Relaxed surfaces of LaBa2Tc2NO6 (I4/mmm)

Miller indices refer to the conventional cell with roughly a = 4.0 Å, c = 21.1 Å. A slab's termination, or an adsorbate's site, needn't be the most stable one. Unless it was free, the lattice is the bulk crystal's, which may come from another functional.

A (001) slab (4 Ba, 2 La, 2 N, 12 O and 4 Tc atoms), relaxed in r2SCAN with the first 4 atoms held:
24
Lattice="5.68 0 0 0 5.6802 0 0 0 23.8359" pbc="T T F"
N 0 0 11.918
La 2.84 0 11.918
La 0 2.84 11.918
N 2.84 2.84 11.918
O 0 0 7.923
O 2.84 2.84 7.923
Ba 2.84 0 7.995
Ba 0 2.84 7.995
Tc 0 0 9.992
O 1.42 1.42 9.994
O 4.26 1.42 9.994
Tc 2.84 2.84 9.992
O 1.42 4.26 9.994
O 4.26 4.26 9.994
Tc 0 0 13.844
O 1.42 1.42 13.842
O 4.26 1.42 13.842
Tc 2.84 2.84 13.844
O 1.42 4.26 13.842
O 4.26 4.26 13.842
Ba 2.84 0 15.841
Ba 0 2.84 15.841
O 0 0 15.913
O 2.84 2.84 15.913
